Relaxed crystal structures

La3Ni2Cu3 (Cmcm), relaxed in BEEF-vdW:
{"group": "Cmcm", "cell": {"a": 4.131, "b": 10.757, "c": 15.831}, "sites": [["La", "4c", 0, 0.1025, 0.25], ["La", "8f", 0, 0.3705, 0.09], ["Ni", "8f", 0, 0.3261, 0.6181], ["Cu", "4c", 0, 0.8128, 0.25], ["Cu", "8f", 0, 0.0866, 0.0528]]}

La3Ni2Cu3C (Cmcm), no spin, relaxed in r2SCAN:
{"group": "Cmcm", "cell": {"a": 3.871, "b": 10.761, "c": 16.279}, "sites": [["La", "4c", 0, 0.096, 0.25], ["La", "8f", 0, 0.3667, 0.0927], ["Ni", "8f", 0, 0.3332, 0.616], ["Cu", "4c", 0, 0.8164, 0.25], ["Cu", "8f", 0, 0.0807, 0.0527], ["C", "4c", 0, 0.3628, 0.25]]}
